Relaxed point defects in Zr3MnNb2Ge3 (Pmmn)

Each is one defect in a periodic cell, named by the atoms that it adds and removes. Nearby atoms may have rearranged, and its site needn't be the most stable one. Unless it was free, the lattice is the bulk crystal's, which may come from another functional.

One Zr vacancy (Ge36Mn12Nb24Zr35, net moment 0.2 μB), relaxed in r2SCAN:
107
Lattice="-11.2506 0 0 -11.2506 -11.7271 0 -22.5013 0 14.9081" pbc="T T T"
Nb -10.313 -10.714 -0.001
Nb -10.313 -6.877 -0.001
Nb -15.938 -4.856 0.026
Nb -12.186 -4.866 0.033
Nb -8.44 -4.866 0.033
Mn -14.051 -2.932 0.011
Mn -10.313 -2.932 0.02
Mn -6.575 -2.932 0.011
Nb -12.186 -0.998 0.033
Nb -8.44 -0.998 0.033
Nb -4.688 -1.007 0.026
Ge -15.938 -10.754 1.946
Ge -15.938 -6.836 1.946
Ge -23.416 -10.716 1.969
Ge -19.712 -10.716 1.969
Ge -19.712 -6.875 1.969
Ge -12.165 -6.875 1.969
Ge -15.938 -2.932 1.96
Ge -12.19 -2.932 1.965
Ge -8.436 -2.932 1.965
Zr -17.801 -8.795 2.646
Zr -14.076 -8.795 2.646
Zr -17.816 -4.883 2.682
Zr -14.06 -4.883 2.682
Zr -10.313 -4.873 2.679
Zr -14.06 -0.981 2.682
Zr -10.313 -0.99 2.679
Zr -6.566 -0.981 2.682
Zr -27.189 -10.739 4.766
Zr -23.443 -10.742 4.769
Zr -19.684 -10.742 4.769
Zr -15.938 -6.852 4.766
Zr -23.443 -6.848 4.769
Zr -19.684 -6.848 4.769
Zr -19.691 -2.932 4.81
Zr -15.938 -2.932 4.8
Zr -12.186 -2.932 4.81
Ge -25.299 -8.795 5.473
Ge -21.564 -8.795 5.484
Ge -17.829 -8.795 5.473
Ge -21.564 -4.892 5.493
Ge -17.811 -4.887 5.503
Ge -14.066 -4.887 5.503
Ge -17.811 -0.976 5.503
Ge -14.066 -0.976 5.503
Ge -10.313 -0.971 5.493
Nb -29.07 -10.716 7.422
Nb -25.308 -10.716 7.422
Nb -21.564 -10.727 7.435
Mn -27.189 -8.795 7.426
Mn -23.423 -8.795 7.45
Mn -19.705 -8.795 7.45
Nb -25.308 -6.874 7.422
Nb -21.564 -6.864 7.435
Nb -17.819 -6.874 7.422
Nb -27.189 -4.865 7.48
Nb -23.439 -4.862 7.476
Nb -19.689 -4.862 7.476
Mn -25.313 -2.932 7.469
Mn -21.564 -2.932 7.468
Mn -17.814 -2.932 7.469
Nb -23.439 -1.002 7.476
Nb -19.689 -1.002 7.476
Nb -15.938 -0.998 7.48
Ge -34.689 -10.751 9.408
Ge -30.94 -10.751 9.408
Ge -27.189 -10.746 9.4
Ge -30.94 -6.839 9.408
Ge -27.189 -6.844 9.4
Ge -23.438 -6.839 9.408
Ge -27.189 -2.932 9.417
Ge -23.439 -2.932 9.417
Ge -19.689 -2.932 9.417
Zr -32.814 -8.795 10.112
Zr -29.067 -8.795 10.1
Zr -25.311 -8.795 10.1
Zr -29.063 -4.881 10.143
Zr -25.315 -4.881 10.143
Zr -21.564 -4.877 10.147
Zr -25.315 -0.983 10.143
Zr -21.564 -0.986 10.147
Zr -17.812 -0.983 10.143
Zr -38.44 -10.747 12.224
Zr -34.688 -10.743 12.232
Zr -30.941 -10.743 12.232
Zr -34.688 -6.848 12.232
Zr -30.941 -6.848 12.232
Zr -27.189 -6.844 12.224
Zr -30.94 -2.932 12.266
Zr -27.189 -2.932 12.266
Zr -23.438 -2.932 12.266
Ge -36.57 -8.795 12.94
Ge -29.059 -8.795 12.94
Ge -32.814 -8.795 12.96
Ge -32.814 -4.888 12.962
Ge -29.065 -4.884 12.963
Ge -25.313 -4.884 12.963
Ge -29.065 -0.979 12.963
Ge -25.313 -0.979 12.963
Ge -21.564 -0.975 12.962
Nb -40.324 -10.728 14.891
Nb -36.555 -10.728 14.891
Mn -38.44 -8.795 14.893
Mn -34.699 -8.795 14.899
Mn -30.93 -8.795 14.899
Nb -36.555 -6.863 14.891
Nb -29.073 -6.863 14.891

One Nb vacancy (Ge36Mn12Nb23Zr36, net moment 0.6 μB), relaxed in r2SCAN:
107
Lattice="-11.2506 0 0 -11.2506 -11.7271 0 -22.5013 0 14.9081" pbc="T T T"
Nb -15.938 -4.875 0.023
Nb -12.161 -4.837 0.031
Nb -8.465 -4.837 0.031
Mn -6.568 -2.904 0.012
Mn -2.808 -2.904 0.012
Mn -10.313 -2.819 0.014
Nb -4.688 -0.981 0.047
Nb -8.46 -0.866 0.016
Nb -0.915 -0.866 0.016
Ge -23.433 -10.733 1.944
Ge -19.695 -10.733 1.944
Ge -15.938 -6.83 1.929
Ge -12.197 -2.87 1.92
Ge -8.429 -2.87 1.92
Ge -15.938 -10.717 1.99
Ge -19.714 -6.816 1.954
Ge -12.163 -6.816 1.954
Ge -15.938 -2.925 1.955
Zr -17.831 -8.776 2.646
Zr -14.046 -8.776 2.646
Zr -21.564 -8.77 2.667
Zr -17.822 -4.859 2.672
Zr -14.055 -4.859 2.672
Zr -10.313 -4.823 2.675
Zr -14.071 -0.952 2.688
Zr -6.555 -0.952 2.688
Zr -10.313 -0.94 2.671
Zr -27.189 -10.721 4.786
Zr -23.436 -10.718 4.763
Zr -19.691 -10.718 4.763
Zr -23.433 -6.826 4.765
Zr -19.694 -6.826 4.765
Zr -15.938 -6.825 4.76
Zr -19.688 -2.905 4.79
Zr -15.938 -2.91 4.805
Zr -12.189 -2.905 4.79
Ge -25.312 -8.772 5.489
Ge -21.564 -8.771 5.498
Ge -17.815 -8.772 5.489
Ge -21.564 -4.855 5.5
Ge -17.815 -4.862 5.498
Ge -14.061 -4.862 5.498
Ge -17.816 -0.957 5.506
Ge -14.061 -0.957 5.506
Ge -10.313 -0.956 5.501
Nb -29.062 -10.705 7.431
Nb -25.316 -10.705 7.431
Nb -21.564 -10.709 7.432
Mn -27.189 -8.773 7.444
Mn -23.439 -8.776 7.438
Mn -19.688 -8.776 7.438
Nb -25.315 -6.842 7.425
Nb -21.564 -6.84 7.427
Nb -17.812 -6.842 7.425
Nb -23.439 -4.839 7.48
Nb -19.688 -4.839 7.48
Nb -15.938 -4.838 7.48
Mn -25.312 -2.915 7.471
Mn -21.564 -2.916 7.463
Mn -17.815 -2.915 7.471
Nb -23.436 -0.986 7.48
Nb -19.692 -0.986 7.48
Nb -15.938 -0.99 7.486
Ge -34.692 -10.739 9.41
Ge -30.937 -10.739 9.41
Ge -27.189 -10.737 9.405
Ge -30.938 -6.826 9.404
Ge -27.189 -6.823 9.406
Ge -23.44 -6.826 9.404
Ge -27.189 -2.919 9.428
Ge -23.439 -2.915 9.424
Ge -19.688 -2.915 9.424
Zr -32.814 -8.783 10.091
Zr -29.065 -8.783 10.103
Zr -25.313 -8.783 10.103
Zr -21.564 -4.861 10.144
Zr -29.067 -4.865 10.154
Zr -25.311 -4.865 10.154
Zr -25.314 -0.972 10.157
Zr -21.564 -0.976 10.151
Zr -17.814 -0.972 10.157
Zr -34.692 -10.752 12.226
Zr -30.937 -10.752 12.226
Zr -38.44 -10.726 12.219
Zr -34.675 -6.849 12.224
Zr -30.954 -6.849 12.224
Zr -27.189 -6.836 12.227
Zr -30.944 -2.908 12.271
Zr -27.189 -2.932 12.278
Zr -23.434 -2.908 12.271
Ge -36.555 -8.79 12.939
Ge -32.814 -8.804 12.92
Ge -29.074 -8.79 12.939
Ge -32.814 -4.864 12.962
Ge -29.074 -4.881 12.98
Ge -25.304 -4.881 12.98
Ge -29.059 -0.969 12.987
Ge -25.319 -0.969 12.987
Ge -21.564 -0.947 12.98
Nb -40.262 -10.682 14.897
Nb -36.617 -10.682 14.897
Mn -34.508 -9.002 14.882
Mn -31.12 -9.002 14.882
Mn -38.44 -8.733 14.888
Nb -36.485 -6.899 14.885
Nb -32.814 -6.876 14.875
Nb -29.144 -6.899 14.885

One Mn vacancy (Ge36Mn11Nb24Zr36, net moment 4.4 μB), relaxed in r2SCAN:
107
Lattice="-11.2506 0 0 -11.2506 -11.7271 0 -22.5013 0 14.9081" pbc="T T T"
Nb -12.131 -4.787 0.025
Nb -8.496 -4.787 0.025
Nb -4.688 -4.842 0.024
Mn -14.03 -2.932 0.024
Mn -6.596 -2.932 0.024
Nb -12.131 -1.077 0.025
Nb -8.496 -1.077 0.025
Nb -4.688 -1.021 0.024
Ge -23.435 -10.768 1.936
Ge -19.692 -10.768 1.936
Ge -15.938 -10.75 1.93
Ge -19.692 -6.823 1.936
Ge -15.938 -6.84 1.93
Ge -12.184 -6.823 1.936
Ge -15.938 -2.932 1.963
Ge -12.185 -2.932 1.992
Ge -8.441 -2.932 1.992
Zr -21.564 -8.795 2.635
Zr -17.824 -8.795 2.626
Zr -14.053 -8.795 2.626
Zr -17.811 -4.873 2.693
Zr -14.066 -4.873 2.693
Zr -10.313 -4.876 2.701
Zr -14.066 -0.99 2.693
Zr -10.313 -0.988 2.701
Zr -6.56 -0.99 2.693
Zr -27.189 -10.742 4.756
Zr -23.437 -10.742 4.761
Zr -19.69 -10.742 4.761
Zr -23.437 -6.849 4.761
Zr -19.69 -6.849 4.761
Zr -15.938 -6.849 4.756
Zr -19.68 -2.932 4.817
Zr -15.938 -2.932 4.808
Zr -12.197 -2.932 4.817
Ge -25.313 -8.795 5.478
Ge -21.564 -8.795 5.482
Ge -17.815 -8.795 5.478
Ge -21.564 -4.883 5.509
Ge -17.811 -4.889 5.507
Ge -14.066 -4.889 5.507
Ge -17.811 -0.975 5.507
Ge -14.066 -0.975 5.507
Ge -10.313 -0.981 5.509
Nb -29.061 -10.719 7.426
Nb -25.317 -10.719 7.426
Nb -21.564 -10.72 7.424
Mn -27.189 -8.795 7.433
Mn -23.44 -8.795 7.433
Mn -19.688 -8.795 7.433
Nb -25.317 -6.872 7.426
Nb -21.564 -6.871 7.424
Nb -17.811 -6.872 7.426
Nb -27.189 -4.863 7.484
Nb -23.442 -4.864 7.482
Nb -19.685 -4.864 7.482
Mn -25.317 -2.932 7.473
Mn -21.564 -2.932 7.468
Mn -17.81 -2.932 7.473
Nb -23.442 -0.999 7.482
Nb -19.685 -0.999 7.482
Nb -15.938 -1.001 7.484
Ge -34.691 -10.745 9.4
Ge -30.938 -10.745 9.4
Ge -27.189 -10.747 9.408
Ge -30.938 -6.846 9.4
Ge -27.189 -6.843 9.408
Ge -23.44 -6.846 9.4
Ge -27.189 -2.932 9.422
Ge -23.439 -2.932 9.414
Ge -19.689 -2.932 9.414
Zr -32.814 -8.795 10.103
Zr -29.064 -8.795 10.108
Zr -25.314 -8.795 10.108
Zr -29.065 -4.88 10.144
Zr -25.313 -4.88 10.144
Zr -21.564 -4.884 10.129
Zr -25.313 -0.984 10.144
Zr -21.564 -0.979 10.129
Zr -17.814 -0.984 10.144
Zr -38.44 -10.758 12.233
Zr -34.69 -10.737 12.217
Zr -30.938 -10.737 12.217
Zr -34.69 -6.854 12.217
Zr -30.938 -6.854 12.217
Zr -27.189 -6.833 12.233
Zr -30.95 -2.932 12.247
Zr -23.428 -2.932 12.247
Zr -27.189 -2.932 12.265
Ge -32.814 -4.894 12.938
Ge -21.564 -0.97 12.938
Ge -36.571 -8.795 12.959
Ge -32.814 -8.795 12.952
Ge -29.058 -8.795 12.959
Ge -29.081 -4.876 12.968
Ge -25.297 -4.876 12.968
Ge -29.081 -0.988 12.968
Ge -25.297 -0.988 12.968
Nb -40.338 -10.752 14.879
Nb -36.541 -10.752 14.879
Nb -32.814 -10.761 14.874
Mn -38.44 -8.795 14.886
Mn -34.687 -8.795 14.893
Mn -30.942 -8.795 14.893
Nb -36.541 -6.839 14.879
Nb -32.814 -6.829 14.874
Nb -29.087 -6.839 14.879

One Ge vacancy (Ge35Mn12Nb24Zr36, net moment 0.3 μB), relaxed in r2SCAN:
107
Lattice="-11.2506 0 0 -11.2506 -11.7271 0 -22.5013 0 14.9081" pbc="T T T"
Mn -12.181 -8.795 0.005
Mn -8.446 -8.795 0.005
Nb -15.938 -4.86 0.032
Nb -12.189 -4.864 0.03
Nb -8.437 -4.864 0.03
Mn -14.063 -2.932 0.017
Mn -10.313 -2.932 0.013
Mn -6.563 -2.932 0.017
Nb -12.189 -0.999 0.03
Nb -8.437 -0.999 0.03
Nb -4.688 -1.003 0.032
Ge -23.434 -10.746 1.956
Ge -19.694 -10.746 1.956
Ge -15.938 -10.746 1.959
Ge -19.694 -6.845 1.956
Ge -15.938 -6.844 1.959
Ge -12.183 -6.845 1.956
Ge -15.938 -2.932 1.969
Ge -12.188 -2.932 1.962
Ge -8.438 -2.932 1.962
Zr -21.564 -8.795 2.698
Zr -17.82 -8.795 2.669
Zr -14.057 -8.795 2.669
Zr -17.817 -4.882 2.695
Zr -14.06 -4.882 2.695
Zr -10.313 -4.883 2.693
Zr -14.06 -0.982 2.695
Zr -10.313 -0.981 2.693
Zr -6.566 -0.982 2.695
Zr -23.446 -10.752 4.772
Zr -19.681 -10.752 4.772
Zr -27.189 -10.738 4.778
Zr -15.938 -6.853 4.778
Zr -23.446 -6.838 4.772
Zr -19.681 -6.838 4.772
Zr -19.696 -2.932 4.81
Zr -15.938 -2.932 4.813
Zr -12.181 -2.932 4.81
Ge -25.282 -8.795 5.499
Ge -17.846 -8.795 5.499
Ge -21.564 -4.906 5.493
Ge -17.819 -4.885 5.51
Ge -14.058 -4.885 5.51
Ge -17.819 -0.978 5.51
Ge -14.058 -0.978 5.51
Ge -10.313 -0.958 5.493
Nb -29.068 -10.727 7.433
Nb -25.31 -10.727 7.433
Nb -21.564 -10.659 7.376
Nb -25.31 -6.863 7.433
Nb -21.564 -6.931 7.376
Nb -17.817 -6.863 7.433
Mn -30.918 -8.795 7.504
Mn -27.189 -8.795 7.456
Mn -23.46 -8.795 7.504
Nb -27.189 -4.858 7.484
Nb -23.407 -4.883 7.48
Nb -19.721 -4.883 7.48
Mn -25.291 -2.932 7.473
Mn -21.564 -2.932 7.458
Mn -17.837 -2.932 7.473
Nb -23.407 -0.98 7.48
Nb -19.721 -0.98 7.48
Nb -15.938 -1.006 7.484
Ge -27.189 -10.751 9.405
Ge -34.684 -10.742 9.402
Ge -30.945 -10.742 9.402
Ge -30.945 -6.849 9.402
Ge -27.189 -6.839 9.405
Ge -23.433 -6.849 9.402
Ge -27.189 -2.932 9.417
Ge -23.435 -2.932 9.406
Ge -19.693 -2.932 9.406
Zr -32.814 -8.795 10.102
Zr -29.056 -8.795 10.115
Zr -25.322 -8.795 10.115
Zr -29.069 -4.878 10.142
Zr -25.309 -4.878 10.142
Zr -21.564 -4.885 10.134
Zr -25.309 -0.986 10.142
Zr -21.564 -0.978 10.134
Zr -17.819 -0.986 10.142
Zr -38.44 -10.742 12.225
Zr -34.686 -10.743 12.223
Zr -30.943 -10.743 12.223
Zr -34.686 -6.847 12.223
Zr -30.943 -6.847 12.223
Zr -27.189 -6.848 12.225
Zr -30.94 -2.932 12.256
Zr -27.189 -2.932 12.261
Zr -23.439 -2.932 12.256
Ge -32.814 -8.795 12.948
Ge -36.561 -8.795 12.955
Ge -29.068 -8.795 12.955
Ge -32.814 -4.882 12.959
Ge -29.065 -4.886 12.962
Ge -25.314 -4.886 12.962
Ge -29.065 -0.978 12.962
Ge -25.314 -0.978 12.962
Ge -21.564 -0.982 12.959
Nb -40.315 -10.722 14.89
Nb -36.564 -10.722 14.89
Nb -32.814 -10.726 14.885
Mn -38.44 -8.795 14.902
Nb -36.564 -6.869 14.89
Nb -32.814 -6.865 14.885
Nb -29.065 -6.869 14.89
